Relaxed point defects in Ba8Ta7O24 (P3m1)

Each is one defect in a periodic cell, named by the atoms that it adds and removes. Nearby atoms may have rearranged, and its site needn't be the most stable one. Unless it was free, the lattice is the bulk crystal's, which may come from another functional.

One O vacancy (Ba24O71Ta21, net moment 0.5 μB), relaxed in r2SCAN:
116
Lattice="0 0 -19.0027 8.7759 5.0667 -19.0027 8.7759 -5.0667 19.0027" pbc="T T T"
O 8.768 3.411 -28.967
O 4.354 2.495 -26.588
O 7.361 2.492 -26.568
O 10.197 2.502 -26.58
Ba 8.781 5.056 -26.568
Ba 5.866 3.376 -24.371
Ba 11.711 3.365 -24.371
O 8.783 3.399 -24.236
Ta 8.786 5.046 -22.99
O 5.864 1.664 -21.997
O 10.259 4.186 -22.012
O 11.739 1.644 -21.949
O 7.371 4.212 -21.949
Ba 8.809 1.698 -21.541
Ba 14.635 1.656 -21.541
Ta 5.818 3.345 -20.607
O 7.158 2.472 -19.636
O 10.375 2.582 -19.619
Ba 11.8 0.137 -18.965
Ba 8.707 4.913 -18.965
Ba 5.668 0.106 -18.944
Ba 11.659 3.392 -17.115
O 16.016 0.844 -16.808
O 4.321 0.883 -16.822
O 7.337 0.865 -16.842
O 10.203 0.908 -16.808
O 13.179 0.885 -16.809
O 8.748 3.344 -16.809
Ta 8.752 1.687 -15.954
Ba 5.823 0.016 -14.783
Ba 11.68 0.012 -14.78
O 2.896 -0.017 -14.549
O 8.757 -0.011 -14.537
O 14.604 -0.014 -14.526
O 7.269 2.549 -14.54
O 10.239 2.56 -14.526
O 4.366 -0.84 -12.257
O 7.314 -0.845 -12.255
O 10.219 -0.846 -12.259
O 16.072 -0.846 -12.255
O 5.836 1.705 -12.257
Ba 8.763 1.697 -12.324
O 11.694 1.705 -12.255
Ba 14.613 1.696 -12.324
O 1.467 -0.844 -12.247
O 13.165 -0.848 -12.247
Ta 5.843 0.004 -11.133
Ta 11.692 0.006 -11.131
O 5.844 -1.656 -9.966
O 11.691 -1.655 -9.968
O 4.406 0.834 -9.973
O 7.281 0.834 -9.966
O 10.256 0.834 -9.971
O 13.131 0.835 -9.964
Ba 2.924 -1.688 -9.741
Ba 8.773 -1.687 -9.743
Ba 14.625 -1.688 -9.741
Ta 8.774 1.69 -8.856
O 4.447 -2.554 -7.565
O 7.277 -2.568 -7.576
O 10.289 -2.563 -7.571
O 2.942 0.049 -7.585
Ba 5.857 -0.004 -7.573
O 8.787 0.049 -7.576
Ba 11.713 0.001 -7.566
O 14.633 0.052 -7.577
Ta 5.867 -3.384 -6.3
Ta 2.937 1.682 -6.32
Ta 8.789 1.677 -6.3
Ba 8.793 -1.699 -5.398
O 5.892 -1.667 -5.212
O 11.737 -1.656 -5.247
O 1.452 0.798 -5.247
O 4.449 0.809 -5.237
O 7.315 0.798 -5.212
O 10.295 0.824 -5.224
O 13.149 0.827 -5.233
O 16.135 0.806 -5.224
Ta 5.843 0.004 -4.01
Ta 11.724 0.002 -3.987
O 8.83 -3.404 -3.014
O 10.289 -0.878 -3.014
O 4.416 -0.844 -2.994
O 13.206 -0.844 -3.009
O 7.349 -0.865 -2.939
Ba 11.685 -3.369 -2.685
Ta 8.736 -1.666 -1.73
Ta 2.938 -1.644 -1.604
O 13.169 -2.465 -0.675
O 2.868 -0.038 -0.675
O 4.363 -2.368 -0.633
O 14.653 -0.142 -0.617
O 7.845 -2.722 -0.521
O 9.205 -0.366 -0.521
Ba 8.72 -1.656 1.845
Ba 14.593 -1.659 1.888
O 10.248 -4.18 2.14
O 11.67 -1.718 2.14
O 5.845 -1.72 2.161
Ta 5.84 -3.356 3.049
Ta 11.653 -3.35 3.031
Ba 8.755 -5.055 4.222
O 4.353 -2.503 4.463
O 7.314 -2.512 4.465
O 10.205 -2.514 4.45
O 13.164 -2.5 4.454
Ta 2.909 -1.678 5.55
Ta 14.608 -1.68 5.55
Ta 8.761 -1.68 5.552
O 8.768 -3.36 6.744
Ba 11.689 -3.371 6.669
Ta 8.766 -5.062 7.872
O 7.331 -4.232 9.031
O 10.204 -4.231 9.035
Ta 5.849 -3.377 10.146
Ta 11.699 -3.376 10.138
